Relaxed structures from a DFT study of the asymmetric 35.4° grain boundary (1 -4 1)/(-11 -4 5) (Σ27) in L12 Al3Li

They can include metastable forms and reference structures, such as a clean host or a free molecule. Learned potentials proposed many of the starting structures, and made any amorphous part.

A form of the boundary (306 Al and 102 Li atoms), relaxed in r2SCAN:
408
Lattice="13.2696 0 0.0089 -6.0317 15.3541 0.0032 -6.3709 3.9319 32.9068" pbc="T T T"
Li 7.84 2.561 0.004
Al 9.057 5.123 0.01
Li -3.016 7.677 0
Al -1.819 10.232 0.002
Li -0.602 12.793 0.008
Al -0.609 1.843 0.477
Al 0.598 4.404 0.466
Al 1.804 6.963 0.475
Al 3.01 9.52 0.472
Al 4.227 12.084 0.463
Al 5.427 14.643 0.46
Li 4.222 1.142 0.936
Al 5.44 3.705 0.944
Li 6.643 6.262 0.943
Al 7.852 8.809 0.945
Li -4.221 11.376 0.94
Al -3.014 13.937 0.943
Al 9.047 0.426 1.412
Al 10.247 2.989 1.412
Al -1.813 5.539 1.41
Al -0.613 8.102 1.416
Al 0.598 10.656 1.409
Al 1.807 13.224 1.408
Al 1.806 2.277 1.887
Li 3.022 4.851 1.887
Al 4.229 7.398 1.882
Li 5.433 9.954 1.876
Al 6.646 12.528 1.886
Li -5.438 15.076 1.884
Al -0.613 14.365 2.35
Al 6.632 1.559 2.361
Al 7.842 4.124 2.363
Al 9.048 6.683 2.368
Al -3.014 9.238 2.366
Al -1.811 11.799 2.356
Al 11.461 0.86 2.826
Li -0.603 3.419 2.832
Al 0.607 5.957 2.818
Li 1.803 8.519 2.83
Al 3.02 11.088 2.798
Li 4.227 13.661 2.818
Al 4.225 2.71 3.276
Al 5.445 5.278 3.285
Al 6.632 7.819 3.306
Al 7.855 10.399 3.281
Al -4.212 12.959 3.291
Al -3.019 15.511 3.288
Li 0.608 12.237 3.721
Li 9.036 1.974 3.786
Al 10.258 4.558 3.766
Li -1.807 7.076 3.77
Al -0.613 9.652 3.774
Al 1.795 14.772 3.782
Al 0.592 1.279 4.248
Al 1.822 3.869 4.226
Al 4.234 8.957 4.222
Al 5.444 11.547 4.196
Al 3.038 6.431 4.286
Al 6.642 14.121 4.266
Al 6.622 3.107 4.717
Li 7.848 5.714 4.717
Al 9.03 8.215 4.748
Li -3.032 10.809 4.704
Li -0.606 15.913 4.71
Al -1.836 13.419 4.752
Al 1.826 10.102 5.134
Al 11.454 2.412 5.156
Al -0.619 4.949 5.23
Al 0.607 7.5 5.163
Al 3.011 12.648 5.172
Al 4.214 15.177 5.158
Al 3.067 1.73 5.608
Li 4.273 4.315 5.56
Li 6.716 9.401 5.57
Al -5.395 11.98 5.609
Al 5.451 6.877 5.692
Li -4.237 14.562 5.678
Al 9.029 3.602 6.048
Al -0.617 11.296 5.994
Al -1.895 8.59 6.081
Al 0.6 13.777 6.112
Al 7.775 0.939 6.162
Al -3.049 6.092 6.19
Al 4.286 10.57 6.406
Li 0.595 2.831 6.463
Al 1.825 5.402 6.548
Li 5.465 13.159 6.604
Al -6.677 15.721 6.829
Li 2.982 8.095 6.87
Al 6.576 4.722 6.987
Al 5.398 2.097 7.096
Al -4.3 9.765 7.139
Al -3.119 12.459 7.055
Li 10.091 1.43 7.23
Al -1.781 14.857 7.227
Al 7.889 7.19 7.295
Al 0.41 9.13 7.27
Li -0.597 6.405 7.534
Al 2.962 14.127 7.484
Al -1.997 4.017 7.616
Li 1.663 11.65 7.665
Al 3.112 3.44 7.815
Al 5.589 8.602 7.881
Al 6.682 11.134 7.852
Al -4.075 16.176 7.901
Al -1.886 10.372 8.165
Al -5.39 13.647 8.181
Al 7.746 2.719 8.271
Li 4.397 6.016 8.268
Li 0.55 3.54 9.01
Al -3.182 6.629 9.045
Li 4.171 11.033 9.023
Li 0.51 14.422 8.961
Al -1.715 1.871 9.237
Al 7.625 5.31 9.427
Al 1.727 9.478 9.419
Li 5.358 14.391 9.416
Al 5.272 3.69 9.544
Al -0.843 8.2 9.498
Al -4.309 11.374 9.521
Al -1.856 12.934 9.466
Li 2.937 15.963 9.481
Li 1.671 6.603 9.556
Al 4.016 8.323 10.018
Al 2.816 2.217 10.093
Al 6.517 9.862 10.122
Al -5.583 16.044 10.092
Al 2.812 13.231 10.206
Li 10.039 4.011 10.3
Al -0.847 5.533 10.296
Al 0.469 11.755 10.457
Al -4.309 8.76 10.636
Li -0.735 16.468 10.697
Al 7.667 2.59 10.824
Al -1.982 10.319 10.786
Al 6.456 7.288 10.898
Al -3.149 14.99 10.877
Al -5.589 13.501 11.011
Al 4.035 5.818 11.099
Al 1.648 4.401 11.348
Al 5.275 12.102 11.282
Al -0.731 2.943 11.484
Li 2.872 10.627 11.52
Al 10.171 1.499 11.644
Al 0.404 9.171 11.695
Al 1.657 15.309 11.744
Al 8.886 6.189 11.79
Li -2.033 7.659 11.819
Al -0.728 13.893 11.863
Li 6.463 4.736 12.027
Al -3.185 12.438 12.013
Al 4.1 3.255 12.228
Al -5.534 10.964 12.254
Al 5.198 9.439 12.425
Li 1.626 1.79 12.466
Al 2.811 7.966 12.515
Al -6.788 15.66 12.532
Li 4.054 14.237 12.638
Al 0.413 6.553 12.651
Al -1.989 5.067 12.801
Al 1.647 12.741 12.82
Al 8.906 3.611 12.996
Li -0.752 11.316 13.037
Al 6.457 2.105 13.189
Al -3.217 9.799 13.16
Li 7.663 8.319 13.271
Al -1.972 15.989 13.275
Al 5.241 6.838 13.431
Al -4.379 14.525 13.438
Li 2.848 5.395 13.642
Al -6.787 13.078 13.603
Al 0.434 3.95 13.796
Al 4.093 11.618 13.784
Li -1.963 2.477 13.968
Al 1.659 10.132 13.98
Al -0.786 8.671 14.12
Al 2.854 16.348 14.09
Al -3.204 7.176 14.247
Li 0.452 14.851 14.252
Al 7.666 5.724 14.378
Al -1.972 13.417 14.387
Al 5.274 4.253 14.568
Li -4.365 11.951 14.595
Al 2.864 2.782 14.725
Al 6.473 10.467 14.731
Li 4.054 8.977 14.892
Al -5.605 16.66 14.89
Al 1.628 7.516 15.039
Al -7.994 15.201 15.038
Li -0.785 6.053 15.181
Al 2.872 13.736 15.198
Al -3.184 4.591 15.355
Al 0.466 12.267 15.371
Li 7.685 3.117 15.503
Al -1.966 10.808 15.515
Al -4.391 9.326 15.66
Al -0.757 16.991 15.675
Al 6.469 7.852 15.813
Li -3.176 15.523 15.82
Al 4.058 6.37 15.967
Al -5.583 14.061 16
Al 1.648 4.913 16.145
Li 5.291 12.592 16.141
Al -0.77 3.45 16.318
Al 2.878 11.125 16.31
Al -3.174 1.974 16.455
Li 0.444 9.651 16.455
Al -2.011 8.161 16.609
Al 1.637 15.836 16.601
Li -4.424 6.694 16.778
Al -0.781 14.373 16.774
Al 6.45 5.225 16.919
Al -3.191 12.916 16.952
Li 4.043 3.763 17.099
Al -5.602 11.434 17.105
Al 1.624 2.295 17.244
Al 5.258 9.96 17.258
Al 2.833 8.478 17.404
Li -6.818 16.169 17.416
Al 0.401 7.019 17.548
Al 4.051 14.695 17.564
Al -2.005 5.55 17.721
Li 1.652 13.234 17.738
Al 8.861 4.085 17.881
Al -0.761 11.77 17.88
Al 6.472 2.626 18.029
Li -3.187 10.309 18.027
Al -5.606 8.819 18.187
Al -1.997 16.504 18.194
Li 5.232 7.335 18.324
Al -4.407 15.033 18.351
Al 2.839 5.869 18.532
Al -6.799 13.562 18.541
Li 0.415 4.435 18.667
Al 4.071 12.11 18.672
Al -1.987 2.938 18.829
Al 1.653 10.615 18.799
Al -0.792 9.154 18.938
Li 2.83 16.809 18.95
Al -3.226 7.668 19.135
Al 0.433 15.336 19.123
Al 7.654 6.208 19.315
Li -1.981 13.891 19.277
Al 5.246 4.761 19.481
Al -4.374 12.448 19.488
Al 2.839 3.297 19.644
Li -6.796 10.967 19.648
Al -5.59 17.181 19.73
Al 4.084 9.487 19.759
Li 1.619 7.97 19.882
Al -8.04 15.675 19.923
Al -0.78 6.545 20.099
Al 2.855 14.219 20.118
Li -3.187 5.049 20.28
Al 0.454 12.733 20.268
Al 7.655 3.626 20.387
Al -1.944 11.32 20.404
Al -4.331 9.847 20.494
Li -0.759 17.496 20.453
Al 6.401 8.322 20.665
Al -3.233 16.031 20.691
Al 4.052 6.848 20.906
Li -5.596 14.55 20.891
Al 1.595 5.393 21.056
Li 2.9 11.627 21.099
Al -8.019 13.097 21.129
Al -0.79 3.977 21.175
Al 0.463 10.115 21.224
Al -9.304 17.787 21.274
Li -2.005 8.659 21.398
Al 1.598 16.343 21.434
Al -4.408 7.184 21.636
Al -0.781 14.885 21.571
Al -3.168 13.468 21.82
Al 6.456 5.785 21.908
Al 4.016 4.296 22.041
Al -5.589 11.998 22.021
Al 2.849 8.967 22.132
Al -6.8 16.696 22.095
Li 1.602 2.818 22.222
Al 5.176 10.526 22.282
Al 0.398 7.531 22.462
Al 1.714 13.753 22.623
Li -9.172 15.276 22.619
Al -1.945 6.055 22.713
Al 6.45 3.242 22.827
Al -5.65 9.424 22.797
Al -1.949 17.069 22.826
Al -3.149 10.963 22.901
Li -2.07 3.323 23.438
Al 5.176 7.912 23.398
Al 1.71 11.086 23.421
Li -0.804 12.683 23.363
Al -4.405 15.596 23.375
Li -4.491 4.895 23.502
Al 2.723 6.352 23.453
Al -0.86 9.808 23.5
Al -6.758 13.976 23.492
Al 2.582 17.415 23.682
Li -3.304 8.253 23.896
Al 4.049 12.657 23.873
Li 0.317 15.746 23.909
Li 0.357 4.864 23.958
Al -6.879 16.567 24.648
Al 6.257 5.639 24.738
Li -3.53 13.27 24.651
Al 2.753 8.914 24.753
Al 4.942 3.11 25.018
Al -4.722 10.684 25.038
Al -5.815 8.152 25.067
Al -2.245 15.846 25.104
Li -0.796 7.636 25.254
Al 2.864 15.269 25.303
Al -2.095 5.159 25.435
Li 1.464 12.881 25.385
Al 0.457 10.156 25.648
Al -7.022 12.096 25.624
Al 2.648 4.429 25.692
Li -9.224 17.856 25.688
Al 5.167 9.521 25.78
Al -4.531 17.189 25.823
Al 3.986 6.827 25.864
Al -5.709 14.564 25.932
Li -2.115 11.191 26.049
Al 7.544 3.565 26.09
Li -4.598 6.127 26.315
Al -0.959 13.884 26.371
Al -3.419 8.716 26.513
Li 0.272 16.456 26.456
Al 3.916 13.194 26.729
Al 0.267 5.509 26.807
Al 2.762 10.696 26.838
Al -6.908 18.347 26.757
Al 1.484 7.99 26.925
Al -8.162 15.685 26.871
Li 5.104 4.724 27.241
Al -4.584 12.409 27.227
Al 6.262 7.306 27.31
Li -5.849 9.885 27.349
Al -2.2 17.556 27.311
Li -3.406 14.971 27.359
Al -2.144 6.638 27.747
Al 1.486 14.337 27.689
Al -3.347 4.109 27.761
Al -0.959 9.184 27.785
Al 0.26 11.786 27.756
Al -10.587 16.874 27.763
Li 1.473 3.373 28.209
Al 2.703 5.867 28.167
Li 3.899 8.477 28.215
Al -8.163 11.071 28.171
Li -6.981 13.572 28.202
Al -5.755 16.179 28.202
Al -2.171 12.855 28.633
Al -5.775 5.165 28.653
Al -4.577 7.739 28.723
Al -3.367 10.329 28.696
Al -0.955 15.417 28.693
Al 0.275 18.007 28.671
Al -0.928 4.514 29.136
Al 1.48 9.634 29.145
Li 2.674 12.21 29.149
Li -8.169 17.312 29.133
Li 0.259 7.049 29.198
Al -9.391 14.728 29.152
Al 3.886 3.775 29.631
Al 5.079 6.327 29.628
Al -6.988 8.887 29.638
Al -5.765 11.467 29.613
Al -4.578 14.008 29.634
Al -3.358 16.576 29.643
Li -3.36 5.625 30.101
Al -2.153 8.198 30.121
Li -0.936 10.767 30.088
Al 0.26 13.329 30.101
Li 1.47 15.867 30.087
Al -10.594 18.427 30.093
Al 1.48 4.921 30.569
Al 2.678 7.487 30.563
Al 3.881 10.048 30.553
Al -8.181 12.603 30.551
Al -6.975 15.162 30.555
Al -5.765 17.727 30.558
Li 6.305 4.21 31.035
Al -5.779 6.758 31.033
Li -4.566 9.332 31.043
Al -3.363 11.888 31.037
Li -2.155 14.435 31.032
Al -0.939 17.009 31.032
Al -0.94 6.062 31.511
Al 0.269 8.63 31.51
Al 1.48 11.184 31.503
Al 2.68 13.747 31.508
Al -9.38 16.297 31.507
Al -8.181 18.86 31.507
Al 3.881 5.349 31.976
Li 5.088 7.91 31.979
Al -6.985 10.477 31.974
Li -5.776 13.024 31.976
Al -4.573 15.581 31.975
Li -3.355 18.144 31.983
Al -2.143 9.766 32.446
Al -0.937 12.323 32.444
Al 1.476 17.443 32.442
Al -4.56 4.643 32.459
Al -3.36 7.202 32.456
Al 0.268 14.882 32.453
Al 0.264 3.932 32.907

A form of the boundary (306 Al and 102 Li atoms), relaxed in r2SCAN:
408
Lattice="13.2696 0 -0.002 -6.0317 15.3541 -0.0007 -6.3364 3.873 32.8881" pbc="T T T"
Al 6.635 0 0
Li 7.841 2.56 -0.003
Li -3.016 7.677 0
Al -1.817 10.233 0.008
Li -0.603 12.795 0
Al -0.608 1.844 0.473
Al 0.601 4.407 0.464
Al 1.804 6.965 0.477
Al 3.01 9.521 0.479
Al 4.223 12.082 0.47
Al 5.426 14.644 0.465
Li 4.224 1.141 0.932
Al 5.441 3.707 0.937
Li 6.643 6.264 0.94
Al 7.853 8.808 0.944
Li -4.221 11.377 0.941
Al -3.014 13.941 0.944
Al 9.043 0.421 1.418
Al 10.248 2.987 1.407
Al -1.811 5.542 1.407
Al -0.613 8.106 1.423
Al 0.598 10.657 1.419
Al 1.804 13.217 1.414
Al 1.807 2.281 1.883
Li 3.023 4.855 1.882
Al 4.228 7.398 1.883
Li 5.431 9.952 1.877
Al 6.645 12.525 1.884
Li -5.439 15.078 1.881
Al 7.846 4.127 2.349
Al 6.633 1.56 2.352
Al 9.048 6.684 2.361
Al -3.016 9.238 2.371
Al -1.811 11.8 2.362
Al -0.613 14.361 2.353
Al 11.456 0.853 2.824
Li -0.605 3.422 2.825
Al 0.607 5.965 2.815
Li 1.803 8.527 2.838
Al 3.013 11.09 2.816
Li 4.22 13.651 2.824
Al 4.223 2.716 3.267
Al 5.445 5.278 3.284
Al 6.631 7.817 3.307
Al 7.856 10.401 3.282
Al -4.214 12.959 3.284
Al -3.018 15.513 3.284
Li 9.04 1.974 3.769
Al 10.258 4.557 3.76
Li -1.813 7.08 3.769
Al -0.611 9.658 3.784
Li 0.598 12.241 3.761
Al 1.793 14.767 3.776
Al 0.588 1.283 4.237
Al 1.816 3.879 4.216
Al 4.23 8.955 4.229
Al 5.44 11.546 4.198
Al 3.041 6.431 4.292
Al 6.638 14.118 4.262
Al 6.628 3.107 4.699
Li 7.859 5.71 4.711
Li -3.023 10.822 4.717
Li -0.601 15.903 4.706
Al 9.029 8.217 4.751
Al -1.832 13.411 4.753
Al 11.45 2.414 5.142
Al -0.625 4.956 5.221
Al 0.609 7.504 5.17
Al 1.821 10.105 5.162
Al 2.989 12.65 5.21
Al 4.211 15.168 5.161
Al 3.052 1.762 5.592
Li 4.273 4.321 5.574
Li 6.704 9.404 5.557
Al -5.4 11.98 5.604
Li -4.254 14.56 5.648
Al 5.46 6.869 5.692
Al 9.045 3.59 6.039
Al 7.793 0.938 6.125
Al -1.899 8.596 6.078
Al -0.62 11.304 6.062
Al -3.048 6.087 6.196
Al 0.566 13.773 6.225
Al 4.296 10.566 6.413
Li 0.563 2.852 6.451
Al 1.828 5.387 6.546
Li 5.474 13.154 6.604
Al -6.679 15.71 6.807
Li 2.997 8.075 6.887
Al 5.411 2.153 7.041
Al 6.62 4.711 6.967
Al -4.326 9.776 7.114
Al -3.131 12.473 7.089
Al -1.845 14.968 7.148
Li 10.114 1.429 7.232
Al 7.9 7.181 7.314
Al 0.406 9.109 7.286
Li -0.592 6.395 7.525
Al 2.978 14.14 7.502
Al -1.984 4.006 7.633
Li 1.689 11.634 7.718
Al -4.151 16.223 7.849
Al 3.109 3.436 7.863
Al 5.605 8.606 7.87
Al 6.693 11.154 7.878
Al -1.951 10.307 8.193
Al -5.33 13.668 8.221
Al 7.786 2.699 8.257
Li 4.504 5.994 8.298
Al -0.888 12.863 8.603
Li 0.587 15.33 8.673
Li 0.576 3.463 9.023
Al -3.172 6.566 9.048
Li 4.183 10.992 9.039
Al -1.647 1.822 9.23
Al 7.619 5.257 9.428
Al 1.755 9.374 9.428
Li 5.428 14.348 9.436
Li 1.708 6.506 9.511
Al -0.839 8.155 9.508
Al -4.266 11.346 9.53
Li 3.067 15.958 9.509
Al 5.28 3.6 9.566
Al -2.932 14.57 9.864
Al 4.052 8.271 10.016
Al 2.872 2.046 10.1
Al 6.555 9.827 10.115
Al -5.507 16.004 10.142
Al 2.84 13.23 10.186
Li 10.039 3.941 10.287
Al -0.837 5.475 10.281
Al 0.551 11.636 10.47
Al -4.289 8.701 10.63
Al 7.659 2.515 10.809
Al -1.979 10.289 10.794
Al 6.479 7.249 10.903
Li -0.772 16.433 10.876
Al -5.514 13.476 11.034
Al 4.053 5.764 11.098
Al 1.675 4.336 11.337
Al 5.318 12.081 11.274
Al -0.703 2.9 11.493
Li 2.9 10.59 11.508
Al 10.202 1.474 11.661
Al 0.413 9.107 11.7
Al -0.781 13.823 11.674
Al 1.658 15.268 11.714
Al 8.899 6.142 11.781
Li -2.022 7.614 11.82
Li 6.468 4.68 12.021
Al -3.168 12.455 11.958
Al 4.09 3.199 12.236
Al -5.522 10.928 12.259
Al 5.218 9.405 12.415
Li 1.651 1.748 12.483
Al 2.823 7.921 12.503
Al -6.758 15.617 12.536
Al 0.427 6.494 12.642
Li 4.069 14.203 12.621
Al -1.977 5.018 12.792
Al 1.641 12.719 12.778
Al 8.911 3.567 12.986
Li -0.753 11.293 13
Al 6.471 2.071 13.202
Al -3.209 9.758 13.154
Li 7.671 8.274 13.273
Al -1.972 15.945 13.299
Al 5.251 6.798 13.423
Al -4.382 14.48 13.449
Li 2.857 5.353 13.642
Al -6.792 13.034 13.614
Al 0.449 3.908 13.792
Al 4.097 11.585 13.768
Li -1.949 2.443 13.974
Al 1.659 10.099 13.96
Al -0.776 8.626 14.116
Al 2.861 16.306 14.076
Al -3.196 7.136 14.24
Li 0.438 14.799 14.194
Al -1.97 13.374 14.34
Al 7.678 5.684 14.369
Al 5.281 4.22 14.566
Li -4.353 11.906 14.575
Al 2.868 2.743 14.738
Al 6.48 10.429 14.724
Li 4.057 8.942 14.879
Al -5.599 16.621 14.894
Al 1.636 7.478 15.037
Al -7.994 15.163 15.033
Li -0.774 6.012 15.178
Al 2.87 13.701 15.176
Al -3.174 4.55 15.345
Al 0.466 12.227 15.34
Li 7.692 3.082 15.496
Al -1.959 10.764 15.499
Al -4.385 9.283 15.652
Al -0.763 16.944 15.656
Al 6.471 7.811 15.807
Li -3.183 15.479 15.82
Al 4.064 6.336 15.969
Al -5.581 14.017 15.976
Li 5.288 12.556 16.133
Al 1.657 4.876 16.152
Al -0.755 3.414 16.323
Al 2.878 11.09 16.288
Li 0.448 9.612 16.444
Al 4.067 17.289 16.441
Al -1.977 8.137 16.597
Al 1.656 15.813 16.563
Al -0.756 14.351 16.733
Li -4.386 6.671 16.753
Al 6.483 5.21 16.909
Al -3.162 12.891 16.916
Li 4.084 3.749 17.066
Al -5.569 11.416 17.079
Al 1.665 2.283 17.23
Al 5.286 9.944 17.233
Al 2.861 8.463 17.387
Li -6.79 16.145 17.389
Al 0.435 7 17.545
Al 4.075 14.677 17.54
Al -1.968 5.526 17.709
Li 1.676 13.215 17.707
Al -0.734 11.749 17.848
Al 8.896 4.064 17.853
Al 6.501 2.606 17.992
Li -3.156 10.285 18.006
Al -1.966 16.484 18.147
Al -5.578 8.798 18.161
Li 5.255 7.322 18.311
Al -4.379 15.008 18.319
Al 2.871 5.853 18.545
Al -6.776 13.543 18.516
Al 4.097 12.091 18.645
Li 0.464 4.428 18.691
Al -1.96 2.921 18.809
Al 1.677 10.601 18.769
Al -0.758 9.128 18.925
Li 2.85 16.785 18.912
Al -3.195 7.642 19.117
Al 0.453 15.319 19.094
Li -1.956 13.874 19.243
Al 7.694 6.193 19.271
Al 5.283 4.748 19.436
Al -4.35 12.429 19.462
Al 2.873 3.282 19.586
Li -6.769 10.953 19.613
Al 4.11 9.469 19.732
Al -5.57 17.156 19.683
Li 1.655 7.934 19.886
Al -8.009 15.66 19.899
Al -0.74 6.508 20.107
Al 2.878 14.209 20.093
Al 0.474 12.733 20.243
Al 7.66 3.61 20.35
Li -3.167 5.024 20.264
Al -1.921 11.306 20.382
Li -0.749 17.48 20.403
Al -4.316 9.822 20.47
Al 6.423 8.299 20.626
Al -3.189 16.028 20.649
Al 4.069 6.772 20.928
Li -5.566 14.547 20.864
Li 2.923 11.613 21.065
Al -7.998 13.086 21.105
Al -0.757 3.959 21.171
Al 1.683 5.404 21.212
Al 0.489 10.12 21.185
Al -9.301 17.754 21.224
Li -1.999 8.637 21.377
Al 1.605 16.327 21.393
Al -0.774 14.891 21.549
Al -4.416 7.146 21.611
Al -3.152 13.463 21.788
Al 6.415 5.751 21.851
Li 1.674 2.794 22.009
Al -5.577 11.978 21.983
Al 2.881 8.938 22.091
Al -6.758 16.712 22.077
Al 5.191 10.526 22.255
Al 0.35 7.591 22.416
Al 1.738 13.752 22.604
Li -9.137 15.286 22.599
Al 6.409 3.223 22.743
Al -1.939 5.997 22.699
Al -5.653 9.401 22.771
Al -1.97 17.181 22.786
Al -3.151 10.956 22.87
Al 3.833 4.657 23.021
Al -4.379 15.627 23.319
Li -2.165 3.269 23.377
Li -4.526 4.879 23.449
Al 5.168 7.881 23.355
Al 1.741 11.072 23.378
Li -0.807 12.721 23.374
Al -0.853 9.853 23.458
Al -6.718 13.97 23.457
Al 2.548 17.405 23.656
Li -3.281 8.235 23.847
Al 4.074 12.661 23.837
Li 0.325 15.764 23.862
Li 0.314 3.897 24.212
Al 1.79 6.364 24.283
Li -3.603 13.233 24.588
Al -6.884 16.528 24.628
Al 6.231 5.559 24.664
Al 2.852 8.92 24.693
Al 5.053 3.004 25.036
Al -5.791 8.073 25.008
Al -4.704 10.621 25.015
Al -2.207 15.791 25.023
Li -0.787 7.593 25.167
Al 2.885 15.221 25.252
Al -2.076 5.087 25.383
Li 1.494 12.832 25.361
Al 0.496 10.118 25.599
Al -6.998 12.046 25.572
Al 2.746 4.259 25.738
Li -9.213 17.798 25.653
Al 4.033 6.754 25.797
Al 5.228 9.451 25.771
Al -4.51 17.074 25.844
Al -5.719 14.516 25.919
Li -2.095 11.152 25.999
Al 7.58 3.517 26.079
Li -4.572 6.073 26.281
Al -0.927 13.841 26.34
Li 0.339 16.375 26.435
Al -3.395 8.661 26.473
Al 0.336 5.454 26.661
Al 3.95 13.14 26.69
Al 1.522 7.923 26.823
Al 2.8 10.631 26.807
Al -8.143 15.637 26.846
Al -6.892 18.289 26.76
Li 5.155 4.667 27.237
Al -4.559 12.359 27.193
Al 6.302 7.247 27.281
Li -5.803 9.823 27.329
Li -3.372 14.906 27.311
Al -2.15 17.465 27.294
Al -3.31 4.059 27.724
Al -2.087 6.577 27.676
Al -0.92 9.122 27.723
Al 0.292 11.723 27.716
Al 1.526 14.271 27.664
Al -10.548 16.813 27.743
Al 2.734 5.817 28.132
Al -8.128 11.01 28.134
Li 1.502 3.324 28.179
Li 3.924 8.405 28.168
Li -6.957 13.517 28.175
Al -5.727 16.12 28.187
Al -5.737 5.109 28.623
Al -2.139 12.796 28.594
Al 0.313 17.944 28.648
Al -4.539 7.681 28.687
Al -3.329 10.272 28.657
Al -0.915 15.348 28.669
Al -0.892 4.461 29.109
Li 0.303 6.986 29.125
Al 1.512 9.57 29.101
Li 2.715 12.147 29.116
Al -9.357 14.671 29.125
Li -8.138 17.253 29.116
Al 3.92 3.714 29.602
Al 5.115 6.268 29.601
Al -6.954 8.826 29.604
Al -5.73 11.41 29.579
Al -4.543 13.95 29.602
Al -3.322 16.511 29.619
Li -0.902 10.701 30.047
Li -3.318 5.576 30.061
Al -2.112 8.137 30.069
Al 0.294 13.262 30.07
Li 1.507 15.805 30.061
Al -10.555 18.374 30.062
Al 1.514 4.866 30.532
Al 2.713 7.427 30.524
Al 3.918 9.989 30.514
Al -8.146 12.543 30.524
Al -6.944 15.1 30.536
Al -5.731 17.668 30.533
Li 6.34 4.149 31.005
Al -5.743 6.702 31.002
Li -4.53 9.275 31.008
Al -3.326 11.829 31.003
Li -2.122 14.372 31.004
Al -0.905 16.946 31.002
Al -0.902 6.011 31.472
Al 0.303 8.57 31.467
Al 1.515 11.121 31.462
Al 2.712 13.686 31.479
Al -9.346 16.24 31.478
Al -8.141 18.806 31.467
Al 3.915 5.287 31.942
Li 5.123 7.85 31.945
Al -6.952 10.419 31.941
Li -5.741 12.963 31.945
Al -4.539 15.52 31.949
Li -3.322 18.086 31.954
Al -4.524 4.583 32.42
Al -3.322 7.145 32.415
Al -2.108 9.706 32.406
Al -0.902 12.262 32.409
Al 0.301 14.82 32.422
Al 1.509 17.383 32.412
Al 2.719 8.994 32.878
